Relaxed structures from a DFT study of an N dangling bond (backed by two Si) near the interface of Si3N4 on Si(001)

They can include metastable forms and reference structures, such as a clean host or a free molecule. Learned potentials proposed many of the starting structures, and made any amorphous part.

A reaction's end (H19N72Si163, net moment 1 μB), relaxed in r2SCAN:
254
Lattice="11.5491 0 0 0 11.5491 0 0.5542 0.4135 28.1478" pbc="T T T"
N 6.833 3.502 0.041
N 11.384 4.998 0.072
Si 6.547 8.925 0.051
N 6.545 10.615 0.127
H 0.087 5.965 0.241
N 4.016 3.916 0.465
N 4.147 0.209 0.574
Si 9.7 0.442 0.793
Si 9.918 4.527 0.98
Si 9.709 8.445 0.985
Si 2.456 3.444 1.139
Si 5.615 3.783 1.223
Si 2.539 11.508 1.241
Si 2.804 7.719 1.334
Si 5.636 11.401 1.413
Si 5.197 7.821 1.555
Si 9.962 2.352 2.221
Si 2.116 5.657 2.345
Si 9.768 6.368 2.375
Si 5.875 5.797 2.512
Si 9.625 10.197 2.484
Si 5.981 1.906 2.583
Si 2.159 9.633 2.584
Si 2.258 1.798 2.707
Si 5.712 9.67 2.934
Si 8.03 2.164 3.724
Si 0.182 6.058 3.706
Si 0.197 2.149 3.793
Si 7.869 6.049 3.77
Si 0.096 9.889 3.772
Si 3.959 5.774 3.892
Si 7.821 9.854 3.955
Si 4.137 1.934 4.059
Si 3.838 9.74 4.226
Si 0.189 4.114 5.115
Si 7.932 4.084 5.117
Si 0.172 7.933 5.146
Si 0.168 0.231 5.2
Si 7.895 0.279 5.226
Si 7.858 7.892 5.238
Si 4.049 3.933 5.306
Si 3.953 7.707 5.323
Si 4.006 0.129 5.499
Si 9.833 4.074 6.517
Si 9.812 0.197 6.601
Si 2.071 4.048 6.572
Si 6.026 4.047 6.562
Si 2.028 7.862 6.621
Si 5.939 7.858 6.598
Si 9.814 7.876 6.554
Si 2.017 0.219 6.694
Si 6.018 0.206 6.684
Si 9.823 2.17 7.917
Si 9.826 5.967 7.934
Si 9.817 9.79 7.95
Si 2.053 2.172 7.994
Si 5.99 2.167 7.983
Si 2.073 5.952 7.971
Si 5.985 5.954 7.956
Si 2.08 9.789 7.98
Si 5.987 9.78 7.973
Si 4.026 2.182 9.303
Si 7.924 2.178 9.319
Si 4.039 5.99 9.293
Si 7.904 5.977 9.309
Si 11.723 5.961 9.338
Si 4.039 9.811 9.305
Si 7.901 9.773 9.34
Si 11.698 2.18 9.351
Si 11.727 9.778 9.352
Si 4.044 0.216 10.608
Si 7.915 0.217 10.61
Si 11.733 0.209 10.629
Si 4.039 4.102 10.685
Si 7.903 4.099 10.712
Si 11.733 4.093 10.743
Si 4.051 7.893 10.699
Si 7.898 7.852 10.732
Si 11.742 7.853 10.741
Si 5.982 0.257 11.939
Si 2.123 0.249 11.959
Si 9.822 11.719 11.978
Si 2.143 4.136 12.077
Si 5.956 4.108 12.06
Si 9.814 4.115 12.093
Si 9.816 7.832 12.108
Si 2.144 7.882 12.098
Si 5.961 7.882 12.102
Si 5.948 2.148 13.348
Si 9.836 2.111 13.278
Si 2.192 2.168 13.33
Si 2.098 9.893 13.323
Si 6.049 9.916 13.307
Si 9.82 9.806 13.362
Si 5.908 5.963 13.542
Si 2.166 5.995 13.574
Si 9.822 5.97 13.587
Si 4.086 10.041 14.541
Si 7.922 2.037 14.598
Si 11.782 2.137 14.567
Si 11.731 9.839 14.714
Si 4.061 2.243 14.782
Si 7.936 9.839 14.751
Si 7.826 5.917 14.907
Si 11.794 6.011 14.96
Si 4.047 5.98 15.082
Si 11.764 0.275 15.952
Si 4.126 8.256 15.963
Si 8.054 0.24 16.096
Si 4.106 0.295 16.066
Si 7.862 3.826 16.066
Si 11.771 3.908 16.088
Si 7.786 7.925 16.159
Si 11.831 8.038 16.255
Si 4.021 3.897 16.534
Si 9.819 3.349 17.24
Si 2.108 0.267 17.337
Si 10.043 0.95 17.419
Si 9.736 8.26 17.373
Si 2.358 8.693 17.385
H 9.579 9.79 17.445
Si 6.087 11.755 17.362
Si 5.901 8.57 17.462
Si 6.152 3.303 17.629
Si 1.879 3.382 17.71
N 6.048 10.18 18.175
N 2.08 10.278 18.229
N 6.185 1.645 18.403
N 1.806 1.702 18.385
N 2.789 7.431 18.526
N 5.662 7.414 18.743
H 6.409 6.728 18.828
N 9.775 4.106 18.859
H 11.627 7.152 18.909
H 6.745 10.103 18.921
N 6.64 4.387 18.955
N 1.337 4.483 19.005
N 10.786 0.764 19.12
Si 9.965 10.86 19.313
H 7.904 0.596 19.378
N 4.019 5.11 19.449
Si 4.197 6.84 19.407
Si 1.393 7.354 19.548
N 11.158 9.65 19.542
Si 8.209 4.087 19.691
Si 9.845 8.495 19.714
Si 0.77 1.329 19.775
Si 11.298 4.199 19.763
Si 1.243 10.129 19.773
H 7.737 11.629 19.904
Si 6.388 1.679 20.178
Si 5.366 4.293 20.197
N 8.813 9.911 20.198
Si 2.471 4.916 20.279
N 11.86 2.743 20.546
N 1.757 8.76 20.533
N 7.768 2.639 20.593
N 5.076 2.693 20.687
N 1.75 6.355 20.835
H 3.966 10.22 20.839
N 1.452 11.555 20.764
H 6.104 8.628 21.049
N 9.27 7.621 21.084
N 8.403 4.99 21.153
N 4.185 7.156 21.196
N 10.971 4.949 21.313
N 5.961 0.546 21.483
Si 2.619 7.731 21.541
N 5.776 5.06 21.692
H 6.532 5.732 21.653
Si 8.33 9.101 21.663
N 6.597 9.196 21.738
N 3.069 4.359 21.814
Si 9.625 6.033 21.765
N 3.942 10.39 21.846
Si 11.196 3.309 21.993
Si 8.286 3.499 21.999
Si 4.865 1.776 22.136
Si 4.285 5.68 22.22
Si 2.594 11.471 22.186
N 3.149 1.552 22.329
Si 5.663 10.557 22.274
N 9.738 2.619 22.377
H 11.566 8.764 22.545
Si 2.485 3.076 22.816
H 11.012 11.451 22.818
N 11.298 7.934 23.063
N 2.409 8.06 23.123
N 0.799 2.95 23.167
N 8.935 9.447 23.283
N 9.338 6.322 23.493
N 7.997 3.736 23.72
N 5.416 2 23.804
N 2.06 10.817 23.773
N 10.861 11.447 23.823
N 8.196 0.873 23.877
Si 9.09 2.336 23.919
N 4.208 5.918 23.922
Si 1.107 7.399 23.934
Si 9.822 8.006 23.878
N 6.013 10.793 23.991
N 1.354 5.756 24.071
Si 9.198 11.012 24.201
H 4.406 7.888 24.264
Si 2.653 9.235 24.315
Si 6.558 0.844 24.441
N 3.052 3.491 24.362
H 0.576 5.233 24.459
Si 8.388 5.243 24.511
Si 2.812 5.168 24.738
N 4.282 8.797 24.7
Si 11.98 2.704 24.81
Si 0.779 11.504 24.774
N 7.044 6.242 24.891
Si 5.487 5.6 25.019
N 10.277 2.452 25.072
Si 4.441 2.759 25.058
N 1.4 8.407 25.329
Si 5.543 9.739 25.287
N 1.281 1.45 25.525
N 10.1 8.35 25.592
N 5.214 4.099 25.785
N 11.94 4.049 25.869
N 8.803 10.791 25.88
N 9.097 4.798 26.042
N 6.56 0.972 26.185
N 11.891 10.68 26.155
N 3.907 1.695 26.307
Si 10.312 3.657 26.259
N 6.976 8.8 26.287
Si 11.664 9.003 26.279
Si 6.766 7.033 26.445
Si 8.815 9.18 26.378
N 2.799 5.309 26.476
N 4.742 10.546 26.53
N 5.188 6.482 26.567
Si 2.289 1.687 26.934
Si 5.022 0.605 27
H 4.029 10.002 26.998
Si 7.988 11.908 27.033
Si 1.399 4.543 27.138
Si 4.425 5.031 27.066
H 10.332 3.218 27.653
Si 8.571 5.037 27.697
N 7.794 6.545 27.687
Si 11.989 11.053 27.832
N 9.019 1.312 27.893
N 2.04 3.156 27.928
N 11.597 9.225 28.045
N 2.027 11.862 28
H 7.718 2.946 28.131
H 8.373 7.276 28.089
H 2.98 8.322 28.05
N 8.828 8.968 28.087

A reaction's end (H19N72Si163, net moment 1 μB), relaxed in r2SCAN:
254
Lattice="11.5491 0 0 0 11.5491 0 0.5542 0.4135 28.1478" pbc="T T T"
N 6.869 3.527 0.043
Si 6.573 8.946 0.045
N 11.416 5.021 0.099
N 6.579 10.635 0.145
H 0.1 5.995 0.25
N 4.04 3.935 0.473
N 4.167 0.228 0.588
Si 9.725 0.455 0.795
Si 9.933 4.552 0.977
Si 9.729 8.467 0.973
Si 2.483 3.457 1.143
Si 5.642 3.798 1.218
Si 2.558 11.523 1.242
Si 2.818 7.728 1.332
Si 5.656 11.412 1.419
Si 5.215 7.838 1.55
Si 9.97 2.368 2.223
Si 2.127 5.666 2.348
Si 9.775 6.388 2.379
Si 5.884 5.811 2.511
Si 9.634 10.204 2.49
Si 5.995 1.919 2.584
Si 2.165 9.639 2.583
Si 2.269 1.81 2.712
Si 5.716 9.677 2.94
Si 8.037 2.168 3.728
Si 0.186 6.059 3.703
Si 0.203 2.153 3.792
Si 7.875 6.055 3.771
Si 0.099 9.89 3.771
Si 3.966 5.777 3.892
Si 7.824 9.856 3.956
Si 4.147 1.937 4.059
Si 3.838 9.744 4.227
Si 0.179 4.116 5.115
Si 7.926 4.086 5.119
Si 0.164 7.933 5.146
Si 0.162 0.231 5.199
Si 7.891 0.279 5.229
Si 7.85 7.892 5.243
Si 4.043 3.934 5.308
Si 3.948 7.705 5.324
Si 4.001 0.13 5.5
Si 9.824 4.068 6.518
Si 9.804 0.191 6.601
Si 2.059 4.041 6.567
Si 6.018 4.04 6.564
Si 5.929 7.849 6.603
Si 2.016 7.861 6.615
Si 9.804 7.871 6.553
Si 2.007 0.216 6.691
Si 6.01 0.196 6.687
Si 9.803 2.161 7.918
Si 9.803 5.96 7.935
Si 2.031 2.165 7.99
Si 5.97 2.156 7.983
Si 2.047 5.944 7.96
Si 5.961 5.94 7.962
Si 2.061 9.784 7.976
Si 5.966 9.768 7.976
Si 9.798 9.783 7.95
Si 4.001 2.169 9.296
Si 7.902 2.163 9.318
Si 11.675 2.167 9.348
Si 11.699 5.949 9.333
Si 4 5.972 9.285
Si 7.882 5.961 9.312
Si 4.012 9.789 9.305
Si 7.879 9.753 9.34
Si 11.705 9.764 9.347
Si 4.008 0.2 10.595
Si 7.881 0.196 10.605
Si 11.705 0.194 10.625
Si 3.988 4.085 10.678
Si 7.87 4.078 10.714
Si 11.701 4.078 10.737
Si 7.864 7.834 10.736
Si 11.714 7.839 10.734
Si 4.004 7.863 10.693
Si 5.939 0.24 11.924
Si 2.092 0.221 11.955
Si 5.904 4.106 12.039
Si 9.788 11.691 11.97
Si 2.095 4.101 12.086
Si 9.785 4.093 12.094
Si 2.101 7.847 12.106
Si 5.908 7.845 12.091
Si 9.79 7.804 12.102
Si 2.125 2.126 13.34
Si 5.867 2.147 13.307
Si 9.794 2.078 13.27
Si 2.052 9.866 13.318
Si 5.968 9.881 13.27
Si 9.79 9.775 13.351
Si 5.871 5.936 13.551
Si 9.795 5.944 13.588
Si 2.12 5.956 13.583
Si 7.834 2.059 14.536
Si 11.718 2.035 14.6
Si 4.027 10.029 14.553
Si 7.854 9.761 14.675
Si 11.699 9.785 14.721
Si 4.002 2.239 14.779
Si 7.803 5.886 14.91
Si 11.754 5.934 14.985
Si 4.001 5.954 15.089
Si 7.847 11.743 15.909
Si 4.114 8.234 15.961
Si 11.616 11.734 16.024
Si 3.979 0.301 16.068
Si 7.858 3.797 16.066
Si 11.703 3.802 16.102
Si 7.773 7.899 16.151
Si 11.836 7.982 16.25
Si 3.978 3.878 16.543
H 9.612 9.786 17.155
Si 9.661 0.687 17.304
Si 9.777 3.182 17.293
Si 9.746 8.298 17.331
Si 5.981 11.783 17.343
Si 2.368 8.672 17.404
Si 1.986 11.786 17.398
Si 5.894 8.574 17.463
Si 6.137 3.306 17.607
Si 1.807 3.319 17.733
N 6.029 10.199 18.134
N 2.115 10.245 18.25
N 6.146 1.684 18.299
N 1.619 1.638 18.468
N 2.788 7.417 18.544
N 5.656 7.406 18.728
H 6.415 6.736 18.828
N 9.811 4.03 18.872
N 6.66 4.377 18.928
N 1.346 4.524 18.947
H 11.605 7.177 18.915
H 6.686 10.189 18.922
N 4.045 5.068 19.443
Si 4.205 6.805 19.407
N 11.147 9.888 19.438
Si 9.901 11.136 19.419
Si 1.38 7.32 19.552
Si 9.864 8.686 19.646
H 7.514 0.4 19.711
Si 8.221 4.097 19.685
Si 11.337 4.248 19.765
Si 1.256 10.143 19.797
Si 0.776 1.354 20.051
N 8.784 10.009 20.139
N 10.659 0.86 20.222
Si 6.596 1.491 20.17
Si 5.4 4.212 20.189
Si 2.496 4.877 20.268
H 10.037 1.643 20.403
N 1.666 8.727 20.549
N 5.193 2.596 20.646
N 7.834 2.686 20.625
N 0.505 2.912 20.651
N 1.779 6.324 20.827
N 1.603 11.532 20.808
H 4.031 10.211 20.895
N 9.344 7.741 21.017
N 8.413 5.083 21.105
H 6.125 8.612 21.109
N 4.192 7.148 21.185
N 10.981 5.057 21.284
Si 2.619 7.721 21.536
N 6.011 0.525 21.612
H 6.56 5.698 21.601
Si 8.361 9.187 21.616
N 5.794 5.036 21.669
Si 9.631 6.142 21.705
N 3.115 4.344 21.811
N 6.638 9.189 21.775
N 3.994 10.351 21.906
Si 11.266 3.471 22.049
Si 8.312 3.604 21.994
Si 4.938 1.774 22.135
Si 4.318 5.669 22.206
Si 2.681 11.464 22.23
Si 5.713 10.549 22.335
N 3.206 1.558 22.367
N 9.797 2.78 22.397
H 11.616 8.766 22.502
Si 2.534 3.077 22.837
H 11.037 11.559 22.812
N 11.331 7.972 23.064
N 2.437 8.068 23.123
N 0.843 3.016 23.215
N 8.983 9.528 23.249
N 9.324 6.408 23.445
N 8.007 3.811 23.718
N 5.458 2.035 23.831
Si 9.84 8.078 23.843
N 2.113 10.83 23.813
N 10.906 11.514 23.822
N 8.236 0.936 23.879
Si 9.111 2.412 23.909
N 4.241 5.93 23.914
Si 1.128 7.418 23.936
N 6.064 10.797 24.05
N 1.378 5.775 24.083
Si 9.24 11.074 24.187
H 4.449 7.911 24.269
Si 2.686 9.24 24.323
Si 6.591 0.871 24.443
N 3.096 3.514 24.382
H 0.611 5.258 24.5
Si 8.41 5.321 24.488
Si 2.844 5.188 24.738
N 4.31 8.808 24.727
Si 11.996 2.732 24.837
Si 0.817 11.53 24.777
N 7.061 6.295 24.902
Si 5.513 5.629 25.022
N 10.288 2.502 25.08
Si 4.487 2.787 25.069
N 1.424 8.418 25.336
Si 5.564 9.756 25.322
N 1.302 1.477 25.543
N 10.116 8.387 25.572
N 5.251 4.132 25.804
N 11.959 4.077 25.9
N 8.831 10.83 25.873
N 9.127 4.878 26.029
N 6.587 0.997 26.202
N 11.912 10.702 26.154
N 3.938 1.724 26.324
Si 10.321 3.715 26.253
N 6.997 8.831 26.31
Si 11.683 9.024 26.267
Si 8.839 9.218 26.365
N 2.824 5.332 26.485
Si 6.781 7.065 26.457
N 5.205 6.513 26.58
N 4.763 10.562 26.566
Si 2.319 1.712 26.939
Si 5.048 0.629 27.007
H 4.027 10.038 27.019
Si 8.013 11.934 27.034
Si 4.45 5.058 27.071
Si 1.427 4.571 27.153
H 10.289 3.266 27.646
Si 8.592 5.077 27.688
N 7.797 6.575 27.712
Si 12.014 11.068 27.827
N 9.043 1.329 27.909
N 2.064 3.178 27.942
N 11.62 9.241 28.041
N 2.048 11.883 28.006
H 7.755 2.971 28.126
H 8.397 7.306 28.086
H 2.988 8.323 28.051
N 8.856 8.993 28.078

A reaction's end (H19N72Si163, net moment 1 μB), relaxed in r2SCAN:
254
Lattice="11.5491 0 0 0 11.5491 0 0.5542 0.4135 28.1478" pbc="T T T"
N 6.818 3.491 0.04
Si 6.535 8.915 0.048
N 11.373 4.984 0.061
N 6.534 10.604 0.124
H 0.075 5.953 0.222
N 4.004 3.905 0.46
N 4.137 0.201 0.569
Si 9.69 0.435 0.784
Si 9.912 4.516 0.977
Si 9.7 8.436 0.984
Si 2.443 3.434 1.133
Si 5.602 3.775 1.221
Si 2.53 11.501 1.236
Si 2.798 7.714 1.334
Si 5.627 11.394 1.409
Si 5.19 7.816 1.557
Si 9.959 2.345 2.217
Si 2.111 5.652 2.343
Si 9.766 6.36 2.371
Si 5.871 5.792 2.509
Si 9.622 10.193 2.478
Si 5.975 1.901 2.581
Si 2.156 9.63 2.584
Si 2.253 1.792 2.704
Si 5.71 9.668 2.932
Si 8.027 2.164 3.719
Si 0.181 6.058 3.705
Si 0.195 2.15 3.792
Si 7.867 6.047 3.767
Si 0.094 9.892 3.77
Si 3.956 5.774 3.89
Si 7.821 9.856 3.951
Si 4.133 1.934 4.057
Si 3.837 9.742 4.224
Si 0.194 4.116 5.116
Si 7.936 4.084 5.115
Si 0.175 7.936 5.144
Si 0.171 0.234 5.199
Si 7.9 0.282 5.222
Si 7.863 7.895 5.232
Si 4.053 3.935 5.305
Si 3.956 7.71 5.32
Si 4.009 0.132 5.497
Si 9.838 4.079 6.516
Si 9.817 0.204 6.601
Si 2.078 4.054 6.576
Si 6.031 4.052 6.56
Si 2.034 7.871 6.619
Si 5.946 7.867 6.592
Si 9.819 7.882 6.551
Si 2.022 0.227 6.694
Si 6.025 0.214 6.679
Si 9.833 2.177 7.919
Si 5.998 5.965 7.947
Si 9.836 5.975 7.932
Si 9.826 9.798 7.949
Si 2.065 2.178 7.998
Si 6.001 2.172 7.982
Si 2.087 5.964 7.972
Si 2.089 9.798 7.98
Si 6 9.79 7.968
Si 4.042 2.189 9.307
Si 7.935 2.189 9.319
Si 0.187 5.975 9.335
Si 4.06 6.011 9.289
Si 7.914 5.99 9.306
Si 4.053 9.829 9.299
Si 7.911 9.786 9.34
Si 11.71 2.192 9.353
Si 0.188 9.79 9.351
Si 4.063 0.223 10.619
Si 7.929 0.229 10.612
Si 11.748 0.221 10.631
Si 4.065 4.121 10.673
Si 7.917 4.114 10.709
Si 11.751 4.11 10.74
Si 4.079 7.918 10.697
Si 7.913 7.866 10.73
Si 11.758 7.867 10.741
Si 9.838 0.192 11.98
Si 2.137 0.257 11.966
Si 6.004 0.264 11.953
Si 5.974 4.128 12.061
Si 9.829 4.143 12.087
Si 2.174 4.16 12.058
Si 9.83 7.849 12.106
Si 2.171 7.9 12.085
Si 5.985 7.91 12.114
Si 9.853 2.142 13.27
Si 2.224 2.197 13.308
Si 5.964 2.166 13.347
Si 2.118 9.895 13.332
Si 6.095 9.936 13.347
Si 9.839 9.825 13.359
Si 5.927 5.987 13.542
Si 2.201 6.017 13.554
Si 9.838 5.993 13.591
Si 11.815 2.2 14.536
Si 4.111 10.044 14.548
Si 7.939 2.087 14.593
Si 11.739 9.84 14.717
Si 4.077 2.248 14.783
Si 8.001 9.889 14.803
Si 7.838 5.979 14.915
Si 11.834 6.057 14.931
Si 4.067 5.991 15.084
Si 11.842 0.312 15.873
Si 4.154 8.264 15.975
Si 4.137 0.297 16.07
Si 8.12 0.322 16.121
Si 7.863 3.877 16.059
Si 11.808 3.974 16.066
Si 7.85 7.975 16.217
Si 11.818 8.045 16.277
Si 4.027 3.893 16.539
Si 9.847 3.456 17.198
Si 2.127 0.259 17.327
Si 10.147 1.093 17.277
Si 2.359 8.684 17.373
Si 6.122 11.762 17.368
Si 9.782 7.725 17.48
Si 5.93 8.582 17.482
Si 6.16 3.304 17.633
Si 1.874 3.371 17.714
H 9.269 10.482 17.925
N 6.08 10.198 18.189
N 2.06 10.27 18.21
N 6.179 1.638 18.418
N 1.766 1.685 18.363
N 2.801 7.423 18.515
N 5.668 7.424 18.759
N 9.758 4.114 18.852
H 6.436 6.772 18.892
H 11.654 7.109 18.869
N 10.72 0.667 18.957
N 1.327 4.448 19.025
N 6.633 4.378 18.968
H 6.755 10.126 18.958
H 8.066 0.306 19.208
Si 9.903 10.751 19.244
N 4.012 5.109 19.448
Si 4.199 6.838 19.406
Si 1.4 7.346 19.531
N 11.136 9.583 19.521
H 8.408 0.842 19.61
Si 0.671 1.276 19.704
Si 8.202 4.072 19.694
Si 9.817 8.446 19.739
Si 1.205 10.103 19.748
Si 11.276 4.178 19.76
Si 6.346 1.69 20.18
Si 5.354 4.295 20.201
N 8.803 9.868 20.245
Si 2.462 4.913 20.278
N 11.752 2.674 20.496
N 1.763 8.754 20.513
N 7.758 2.605 20.587
N 5.052 2.699 20.696
N 1.383 11.537 20.73
N 1.738 6.351 20.827
H 3.942 10.206 20.815
N 9.242 7.576 21.11
H 6.083 8.603 21.056
N 8.394 4.949 21.167
N 4.173 7.147 21.196
N 10.963 4.909 21.317
N 5.943 0.53 21.46
Si 2.607 7.726 21.533
N 5.764 5.056 21.698
H 6.519 5.73 21.664
Si 8.306 9.069 21.685
N 3.053 4.351 21.811
Si 9.616 5.996 21.781
N 6.568 9.167 21.753
N 3.912 10.386 21.821
Si 11.166 3.255 21.972
Si 8.268 3.461 22.007
Si 4.84 1.754 22.129
Si 4.269 5.674 22.22
Si 2.552 11.458 22.153
N 3.123 1.535 22.305
Si 5.639 10.54 22.259
N 9.713 2.574 22.383
H 11.537 8.749 22.549
Si 2.468 3.06 22.802
H 10.985 11.422 22.813
N 0.781 2.917 23.142
N 11.278 7.914 23.064
N 2.391 8.05 23.114
N 8.907 9.41 23.307
N 9.337 6.283 23.509
N 7.98 3.704 23.728
N 5.393 1.978 23.794
N 2.034 10.804 23.75
N 10.838 11.422 23.819
N 8.176 0.844 23.88
Si 9.072 2.304 23.929
N 4.193 5.905 23.921
Si 1.093 7.385 23.928
Si 9.806 7.975 23.888
N 5.985 10.78 23.98
N 1.341 5.742 24.06
Si 9.178 10.983 24.203
H 4.382 7.873 24.264
Si 2.634 9.227 24.303
Si 6.537 0.825 24.436
N 3.032 3.473 24.352
H 0.559 5.216 24.434
Si 8.376 5.212 24.518
Si 2.796 5.152 24.73
N 4.262 8.786 24.693
Si 11.969 2.687 24.795
Si 0.76 11.487 24.764
N 7.035 6.218 24.89
Si 4.422 2.742 25.049
Si 5.474 5.584 25.014
N 10.268 2.428 25.071
N 1.387 8.394 25.322
Si 5.525 9.725 25.278
N 1.269 1.433 25.514
N 10.091 8.327 25.6
N 5.197 4.081 25.776
N 11.931 4.032 25.854
N 8.792 10.774 25.885
N 9.084 4.767 26.047
N 11.883 10.665 26.149
N 6.545 0.957 26.179
N 3.892 1.679 26.299
Si 10.306 3.633 26.259
N 6.964 8.783 26.285
Si 11.653 8.988 26.277
Si 6.756 7.016 26.442
Si 8.803 9.161 26.38
N 2.786 5.294 26.468
N 4.73 10.532 26.527
N 5.176 6.465 26.562
Si 2.274 1.672 26.926
Si 5.008 0.591 26.996
H 4.016 9.988 26.993
Si 7.976 11.896 27.029
Si 1.386 4.527 27.126
Si 4.411 5.015 27.059
H 10.347 3.204 27.656
Si 8.561 5.02 27.699
N 7.786 6.53 27.682
Si 11.978 11.042 27.825
N 9.006 1.305 27.888
N 2.028 3.143 27.921
N 11.587 9.216 28.042
N 2.015 11.85 27.997
H 7.7 2.933 28.129
H 8.36 7.263 28.089
H 2.975 8.321 28.051
N 8.816 8.955 28.09
